Relaxed structures: amorphous Zr64Ge36 oxide

A learned potential made each cell by melting and quenching, and DFT then relaxed it at 0 K.

A cell of the glass, with its volume free (Ge12O66Zr21), relaxed in r2SCAN+rVV10:
99
Lattice="10.9431 0 0 0 10.9431 0 0 0 10.9431" pbc="T T T"
O 8.048 4.46 0.113
O 10.213 2.331 0.301
O 1.347 3.86 0.347
O 9.785 9.968 0.443
Zr 5.239 0.228 0.484
O 1.104 0.069 0.674
O 3.675 1.466 0.834
Zr 6.393 3.914 0.878
Ge 0.415 9.263 1.009
O 4.117 4.402 1.166
O 10.358 5.01 1.19
O 6.082 9.526 1.398
Zr 8.124 9.036 1.458
O 6.662 1.99 1.578
O 7.969 6.81 1.679
Ge 9.714 6.497 1.76
O 4.515 7.356 1.867
Zr 0.054 3.256 1.993
Zr 2.427 0.446 2.192
O 10.331 8.144 2.184
Ge 4.437 5.658 2.345
O 1.661 9.286 2.315
O 4.187 10.566 2.541
O 8.252 10.778 2.453
O 6.117 5.116 2.64
O 1.892 2.42 2.676
Ge 7.912 1.489 2.796
O 9.348 2.494 2.885
O 7.213 8.42 3.402
Zr 5.213 9.013 3.497
O 0.672 4.536 3.575
O 9.38 6.018 3.579
O 3.323 5.424 3.656
Zr 7.261 6.448 3.923
O 1.607 0.139 4.083
O 7.055 1.708 4.296
Zr 1.388 8.886 4.304
Zr 2.465 3.547 4.386
O 5.378 7.056 4.527
O 3.261 8.431 4.451
Ge 10.769 5.628 4.635
O 0.709 7.112 4.807
O 4.309 2.971 4.863
O 5.533 10.081 5.113
O 0.911 2.502 5.323
O 6.878 4.72 5.255
Zr 3.6 6.572 5.457
Zr 6.177 2.819 5.615
Ge 1.345 0.768 5.709
O 2.102 4.999 5.814
O 8.056 6.943 5.909
O 10.065 4.903 6.054
O 9.574 9.227 6.215
O 1.294 9.858 6.168
O 10.739 0.73 6.64
O 8.317 3.026 6.596
O 2.704 1.284 6.745
Zr 10.269 2.765 6.848
Ge 5.653 10.232 6.828
Zr 8.099 5.059 6.948
O 4.321 5.562 7.032
Ge 8.347 8.293 7.028
O 5.933 1.039 7.13
O 2.575 7.346 7.098
Ge 10.787 9.89 7.347
O 6.904 9.172 7.479
O 4.165 9.748 7.61
O 5.954 3.467 7.735
Zr 2.022 5.371 7.815
O 0.709 3.826 7.94
O 0.59 8.376 8.084
O 6.848 6.061 8.264
Ge 2.515 1.06 8.461
O 9.067 7.507 8.476
Zr 2.816 8.7 8.612
Ge 5.746 1.984 8.754
O 9.964 2.194 8.781
O 9.114 4.85 8.77
Zr 5.086 5.202 8.849
O 9.884 10.356 8.778
O 1.676 10.522 8.817
O 4.012 1.613 9.15
O 3.176 4.404 9.136
O 0.655 5.979 9.245
O 4.016 7.19 9.415
Ge 10.76 7.535 9.448
O 1.538 1.981 9.628
Zr 10.605 3.905 9.818
O 6.436 0.852 9.909
Zr 7.914 6.287 10.05
Zr 10.691 0.686 10.091
O 5.403 3.362 10.118
O 4.211 9.699 10.446
O 7.183 8.242 10.549
O 1.074 8.34 10.579
Zr 3.069 3.148 10.749
O 5.907 5.92 10.709
O 9.676 7.109 10.83
Zr 5.222 7.968 10.938

A cell of the glass, with its volume free (Ge12O66Zr21), relaxed in r2SCAN+rVV10:
99
Lattice="10.8973 0 0 0 10.8973 0 0 0 10.8973" pbc="T T T"
O 7.214 0.118 0.035
Ge 1.858 0.775 0.112
O 5.564 7.219 0.214
Zr 10.1 3.402 0.839
O 2.468 8.145 0.77
O 4.732 9.898 0.873
O 0.974 2.055 1.027
Zr 1.894 5.826 1.004
Zr 8.884 10.28 0.985
Zr 9.569 7.12 1.197
O 10.538 9.026 1.312
O 9.262 1.467 1.449
O 8.021 8.534 1.425
O 9.082 4.968 1.732
O 2.017 10.848 1.676
Zr 4.606 8.133 1.763
O 0.683 4.468 1.943
O 3.716 5.962 1.909
Zr 1.311 9.011 2.548
O 6.169 5.33 2.581
O 0.849 6.881 2.63
Ge 1.044 1.46 2.763
O 8.275 10.549 3.046
O 9.061 7.064 3.203
O 5.919 8.447 3.169
O 10.595 2.649 3.306
Ge 4.567 5.233 3.254
O 3.116 8.367 3.255
Zr 7.921 5.188 3.4
O 0.179 0.043 3.451
Zr 8.819 1.574 3.502
O 2.516 1.996 3.511
Zr 7.752 8.605 3.685
O 7.512 3.092 3.828
O 4.611 3.584 3.932
Zr 0.369 4.91 3.953
O 2.514 4.955 4.162
O 4.509 6.459 4.505
Ge 2.913 3.226 4.719
O 1.136 8.893 4.665
O 9.432 4.862 4.794
O 7.381 6.699 4.869
Zr 2.495 7.229 4.895
O 6.034 0.982 5.075
O 0.481 6.443 5.327
O 9.392 0.901 5.38
Zr 6.04 2.948 5.491
O 1.216 3.417 5.52
O 9.12 8.86 5.475
Zr 10.859 10.249 5.5
O 6.266 9.084 5.813
Zr 9.308 6.661 5.945
O 3.829 2.583 6.1
O 5.806 4.937 6.209
Zr 5.562 7.126 6.177
O 1.269 0.715 6.284
Ge 5.933 10.701 6.329
O 3.584 7.802 6.356
O 7.911 2.914 6.539
Ge 0.928 2.324 6.887
Ge 8.751 1.423 6.996
O 7.561 0.025 7.116
O 7.523 7.266 7.337
O 10.205 2.444 7.517
O 10.16 10.409 7.544
O 4.767 0.139 7.583
O 5.75 2.844 7.635
O 9.359 5.316 7.553
O 10.009 7.795 7.643
Zr 8.3 9.058 7.754
Ge 5.509 4.669 7.963
O 1.202 5.44 8.055
O 5.167 6.461 8.147
Zr 3.985 1.965 8.206
O 1.993 2.751 8.226
Zr 8.645 3.785 8.645
O 3.99 4.094 8.74
O 8.372 1.659 8.831
O 6.919 4.853 9.023
Zr 10.528 6.35 8.959
Ge 2.33 4.65 9.101
O 1.053 8.463 9.107
O 6.651 9.024 9.065
Ge 10.829 9.837 9.097
O 3.827 9.041 9.211
Zr 6.684 6.982 9.581
O 5.499 1.569 9.811
O 9.243 9.484 9.758
O 3.191 0.826 9.92
O 10.165 4.23 9.885
O 2.831 6.32 9.921
Ge 2.627 8.06 9.884
Zr 5.205 10.307 9.965
O 0.435 0.273 10.094
Ge 7.205 1.715 10.209
O 8.659 6.731 10.184
O 1.961 4.111 10.7
O 7.989 3.159 10.775
O 0.249 6.585 10.892

A cell of the glass, with its volume free (Ge12O68Zr22), relaxed in r2SCAN+rVV10:
102
Lattice="10.853 0 0 0 10.853 0 0 0 10.853" pbc="T T T"
O 6.933 4.427 0.14
Zr 9.818 8.609 0.206
Zr 1.838 0.484 0.433
O 8.563 2.178 0.352
Ge 6.588 8.338 0.418
Ge 3.777 3.04 0.65
O 0.046 4.786 0.578
Zr 3.248 8.419 0.75
O 5.249 9.391 0.743
O 5.306 2.053 0.769
O 2.05 6.729 1.059
O 9.424 10.151 1.341
Zr 7.786 5.742 1.454
Zr 9.805 1.181 1.622
O 3.514 4.474 1.602
O 3.05 1.749 1.807
Zr 4.654 0.27 1.913
O 2.953 9.95 1.914
O 10.139 7.564 1.956
O 7.167 7.784 1.976
O 0.84 0.524 2.202
Ge 10.776 4.543 2.317
O 4.074 7.326 2.429
O 6.539 0.456 2.59
O 0.292 2.866 2.572
O 9.11 4.863 2.822
O 6.448 3.271 3.142
Zr 2.882 5.679 3.058
O 6.577 5.785 3.095
O 8.805 1.57 3.392
O 0.848 5.539 3.374
Ge 10.31 8.31 3.492
Ge 7.05 1.717 3.62
Zr 1.845 1.771 3.582
Zr 5.566 7.53 3.798
O 5.07 9.522 3.844
O 3.922 0.934 3.892
O 1.089 8.697 3.889
O 2.744 3.716 4.044
O 9.303 9.623 4.223
Ge 6.067 4.526 4.345
O 4.603 5.613 4.464
O 0.388 0.792 4.844
O 9.671 7.231 4.811
O 2.5 6.884 4.96
Ge 4.262 10.49 5.051
Zr 9.317 4.978 5.223
O 7.104 7.958 5.231
Zr 9.32 1.044 5.396
O 7.12 1.584 5.407
O 9.588 3.075 5.548
O 5.177 3.334 5.489
O 7.34 4.998 5.504
Ge 1.685 8.426 5.551
Ge 8.704 8.629 5.64
O 2.682 9.944 5.611
O 2.372 1.942 5.673
Ge 3.399 3.404 5.703
O 4.752 7.703 5.876
O 8.256 10.266 6.381
Ge 3.497 6.474 6.485
O 4.897 0.143 6.621
O 2.795 4.777 6.693
O 0.518 9.267 6.699
Zr 1.263 0.626 6.77
O 10.016 5.632 6.913
Zr 5.887 2.025 7.131
Zr 6.391 7.479 7.158
O 2.28 7.6 7.238
O 10.164 0.879 7.309
O 8.551 8.006 7.382
O 3.97 2.64 7.457
O 4.785 6.135 7.791
O 1.092 2.356 8.12
O 6.137 9.105 8.28
O 2.305 10.571 8.323
O 7.31 6.033 8.358
Zr 8.296 9.996 8.432
O 6.574 3.413 8.469
Zr 2.621 3.525 8.699
Zr 9.291 5.949 8.707
Zr 1.341 8.762 8.716
O 8.184 1.158 8.847
Zr 4.365 10.263 8.808
O 5.684 0.98 8.962
Zr 10.035 2.139 9.042
O 9.531 4.049 9.12
O 10.123 9.496 9.129
O 2.037 5.296 9.363
Zr 5.763 5.271 9.453
O 3.359 8.485 9.508
O 0.167 7.08 9.679
O 4.373 3.879 9.943
Zr 6.836 2.352 10.229
O 7.816 9.176 10.329
O 2.383 2.498 10.46
O 3.72 0.125 10.571
O 0.047 1.204 10.582
O 5.754 6.915 10.64
Ge 1.139 5.928 10.674
O 8.693 6.748 10.752
O 1.244 9.285 10.823

A cell of the glass, with its volume free (Ge12O66Zr21), relaxed in r2SCAN+rVV10:
99
Lattice="10.9266 0 0 0 10.9266 0 0 0 10.9266" pbc="T T T"
Ge 3.868 9.004 0.031
O 7.761 1.726 0.199
O 10.087 0.08 0.304
Ge 4.873 2.987 0.418
Zr 9.698 8.641 0.378
O 2.667 10.076 0.653
Ge 9.349 1.601 0.797
O 10.407 3.014 0.779
O 3.673 1.84 0.874
O 9.474 6.663 0.918
Ge 6.576 7.691 0.86
Zr 1.976 0.985 1.006
O 7.8 8.899 1.037
O 3.187 6.167 1.316
O 4.925 8.312 1.307
O 6.032 3.49 1.555
O 0.424 5.113 1.779
O 0.329 8.337 1.812
O 6.32 6.472 2.166
O 9.464 1.628 2.6
O 1.448 2.287 2.682
O 8.852 4.554 2.687
Zr 4.246 6.813 2.808
Zr 10.615 3.58 2.942
Zr 6.912 4.605 2.932
Zr 10.365 6.656 2.872
O 1.506 10.795 2.893
O 6.998 0.459 3.027
Ge 1.405 9.02 3.066
O 2.946 8.256 3.193
Ge 8.669 0.373 3.59
O 4.492 2.082 3.605
O 9.612 9.881 3.631
O 4.35 4.96 3.66
O 8.762 7.205 3.877
Ge 6.031 1.49 4.089
Ge 1.213 1.247 4.18
O 10.917 5.251 4.327
O 0.517 8.152 4.34
O 6.915 3.03 4.389
O 5.719 8.245 4.51
O 10.9 2.474 4.765
Zr 3.703 3.484 4.85
O 6.776 5.515 4.753
O 8.69 1.021 5.222
O 2.523 1.673 5.329
Zr 7.46 7.401 5.285
O 0.608 10.895 5.299
O 3.301 9.782 5.53
O 5.885 0.586 5.573
Zr 10.245 9.284 5.646
O 2.315 4.808 5.799
Ge 4.63 8.749 5.789
O 8.156 9.245 5.881
O 4.029 7.099 6.029
O 9.186 4.136 6.169
Zr 7.143 4.192 6.26
O 5.001 3.69 6.363
Zr 10.863 5.358 6.375
O 10.082 7.392 6.528
Zr 2.222 0.016 6.742
Zr 7.451 0.063 6.702
Zr 9.897 2.15 6.665
Ge 2.952 6.056 6.86
O 7.461 6.303 7.026
O 7.801 2.257 7.192
O 5.674 9.253 7.186
O 1.415 6.594 7.442
O 0.776 9.502 7.422
O 9.475 10.915 7.399
O 0.365 3.638 7.458
O 0.797 1.31 7.655
O 3.01 2.695 8.141
O 3.597 10.864 8.2
O 6.694 4.31 8.334
O 3.706 5.555 8.364
O 6.659 0.389 8.539
Zr 4.637 3.738 8.475
O 9.99 5.755 8.565
Zr 0.043 7.7 8.555
Ge 5.199 10.354 8.578
Ge 1.372 2.804 8.748
O 9.621 1.971 9.049
Zr 7.964 6.136 8.991
Zr 10.699 0.148 9.07
Zr 7.7 2.644 9.327
O 9.027 7.945 9.433
O 5.591 2.427 9.809
O 1.307 4.185 9.914
O 3.259 7.803 9.878
O 0.18 9.263 9.896
O 1.262 1.436 10.055
O 8.501 4.425 10.146
O 5.255 9.754 10.189
O 0.762 6.664 10.267
O 6.572 6.836 10.279
Zr 2.68 5.927 10.37
O 4.098 4.321 10.474
Zr 10.44 4.99 10.767

A cell of the glass, with its volume free (Ge12O66Zr21), relaxed in r2SCAN+rVV10:
99
Lattice="10.9193 0 0 0 10.9193 0 0 0 10.9193" pbc="T T T"
O 6.178 3.04 0.092
Zr 1.362 2.661 0.312
Zr 6.218 7.957 0.473
O 8.035 4.843 0.69
Ge 3.111 8.595 0.782
Zr 10.134 4.992 0.875
O 5.445 5.973 0.936
O 1.278 4.506 1.008
O 2.518 6.974 1.043
O 10.527 9.097 1.123
O 0.304 1.131 1.201
Zr 3.442 5.252 1.18
Ge 9.405 1.406 1.283
O 3.203 2.975 1.443
O 8.015 7.817 1.431
O 4.612 8.81 1.839
O 7.248 1.299 1.885
O 2.284 9.746 1.869
O 9.423 3.028 1.954
Zr 7.279 3.436 2.044
Ge 8.965 9.008 2.245
O 9.31 10.887 2.295
Zr 0.513 10.473 2.612
O 10.291 5.827 2.73
O 5.408 3.423 2.752
Ge 3.905 2.282 2.939
O 4.913 0.789 3.011
O 3.802 5.66 3.073
O 2.389 1.115 3.257
O 7.268 5.055 3.423
O 7.721 9.466 3.533
Zr 3.757 9.967 3.542
O 10.225 8.927 3.565
Zr 6.878 0.472 3.883
O 7.9 2.362 4.089
O 1.5 4.473 4.109
Zr 5.189 5.072 4.227
O 10.864 1.061 4.293
Ge 0.103 5.489 4.253
O 1.567 9.961 4.35
O 3.906 3.19 4.537
O 5.526 9.84 4.571
Ge 8.168 5.428 4.863
Ge 1.655 0.858 4.995
O 9.685 4.412 4.987
O 5.958 6.834 4.997
O 3.456 8.426 5.033
O 8.839 6.963 5.162
O 3.389 0.288 5.344
Zr 9.434 2.124 5.326
O 0.751 6.726 5.308
Zr 8.869 8.959 5.278
Ge 2.582 4.057 5.444
O 8.426 0.225 5.458
O 1.742 2.491 5.696
O 6.003 1.236 5.85
Zr 1.541 8.451 5.761
O 3.897 5.248 5.905
O 7.039 4.705 6.031
Zr 5.344 8.355 6.035
O 10.566 9.241 6.341
Ge 4.488 0.694 6.598
O 7.32 9.065 6.622
O 1.208 0.437 6.761
O 8.026 2.285 7.027
O 10.486 2.704 7.208
Zr 7.202 0.159 7.301
O 2.137 4.254 7.265
O 5.139 10.195 7.4
Ge 7.13 3.73 7.47
O 3.738 1.814 7.702
O 4.266 7.402 7.66
O 1.992 8.982 7.696
Zr 1.53 2.26 7.778
O 9.094 0.275 8.115
Zr 3.661 5.404 8.059
Zr 10.912 10.288 8.134
O 5.564 4.043 8.207
O 6.42 1.327 8.88
Zr 9.41 2.303 8.917
O 8.111 4.086 8.892
Ge 2.983 8.107 8.892
O 2.302 6.477 8.995
O 0.418 1.143 9.188
O 10.192 8.844 9.239
Zr 4.543 2.512 9.615
O 2.474 2.78 9.599
O 6.652 6.924 9.738
O 4.209 4.685 10.033
O 4.169 8.52 10.198
Zr 6.473 5.045 10.252
O 1.751 8.84 10.311
O 10.498 3.379 10.354
O 8.674 1.28 10.618
Ge 0.085 8.186 10.601
O 4.513 0.93 10.747
O 10.558 6.542 10.713
O 6.817 9.774 10.816
Zr 6.506 0.737 10.903

A cell of the glass, with its volume free (Ge12O68Zr22), relaxed in r2SCAN+rVV10:
102
Lattice="10.8043 0 0 0 10.8043 0 0 0 10.8043" pbc="T T T"
O 4.81 5.084 0.049
O 7.464 3.609 0.194
O 7.856 9.571 0.209
Ge 3.543 9.324 0.312
O 4.755 8.048 0.418
O 1.203 2.021 0.49
Ge 9.561 9.133 0.525
O 0.209 6.077 0.564
Zr 5.562 3 0.674
O 2.513 6.349 0.814
Ge 4.28 6.45 1.031
O 8.797 1.659 1.126
O 0.027 10.241 1.066
Zr 2.974 1.32 1.183
O 8.65 5.474 1.367
O 5.773 1.172 1.708
Zr 10.612 1.344 1.95
O 9.628 8.076 1.894
O 3.037 10.054 1.858
Zr 8.241 3.499 2.133
O 3.792 2.87 2.177
Ge 1.171 6.301 2.215
O 6.211 3.933 2.406
O 10.212 3.223 2.708
O 6.989 7.12 2.664
O 4.519 6.336 2.758
Ge 8.804 6.753 2.813
O 1.884 7.83 2.799
O 1.765 1.105 2.872
Ge 6.676 0.753 3.12
O 1.738 4.876 3.078
Zr 1.341 9.775 3.182
O 10.484 6.149 3.285
O 7.607 10.039 3.27
O 10.323 0.015 3.511
O 7.776 2.077 3.643
O 8.28 5.055 3.732
Zr 2.893 3.464 3.861
Zr 6.161 5.256 3.86
O 5.118 9.141 3.889
Ge 6.81 8.451 3.992
O 8.605 7.874 4.321
Zr 10.435 4.338 4.443
Zr 3.887 7.571 4.481
O 5.796 0.92 4.631
O 4.143 4.984 4.769
O 0.327 8.95 4.896
O 2.757 9.632 4.924
Zr 9.208 9.759 4.923
O 1.207 2.984 4.965
O 5.997 6.953 4.982
O 2.275 6.986 5.375
O 3.762 2.608 5.528
O 6.254 3.896 5.548
O 9.05 3.589 5.724
O 8.859 0.803 5.828
O 7.012 9.208 5.757
Zr 7.31 2.154 5.881
Zr 5.08 10.327 5.972
O 0.1 5.293 6.16
Ge 1.477 9.364 6.203
Ge 4.613 4.118 6.403
O 4.567 8.336 6.457
O 0.93 0.243 6.633
Zr 2.119 2.044 6.699
O 8.301 6.375 6.875
Zr 1.746 6.121 7.009
Zr 6.276 7.259 7.026
O 9.622 9.427 7.007
O 3.591 0.417 7.068
O 6.126 1.009 7.081
O 2.785 4.324 7.105
O 5.183 5.634 7.337
Zr 9.504 4.421 7.547
O 1.251 8.227 7.506
Zr 9.86 0.65 7.584
O 0.245 2.857 7.648
O 8.336 2.68 7.908
O 4.783 3.159 7.995
Zr 9.422 7.618 8.01
O 0.141 6.17 8.434
O 7.47 8.188 8.553
O 2.308 1.894 8.699
O 8.271 0.147 8.809
Zr 4.643 1.147 8.766
O 2.87 6.357 8.82
O 5.516 9.953 8.847
Zr 3.528 4.376 9.196
O 8.661 5.808 9.243
Ge 7.141 9.726 9.378
O 10.349 1.278 9.488
Ge 0.811 2.632 9.541
O 1.658 4.207 9.755
O 6.301 1.651 9.948
Zr 8.3 2.045 9.913
Zr 1.362 7.096 9.919
O 10.163 8.29 9.878
O 9.925 3.676 10.018
O 2.109 8.85 10.296
O 3.915 2.619 10.402
O 3.848 0.127 10.481
Ge 9.52 5.315 10.659
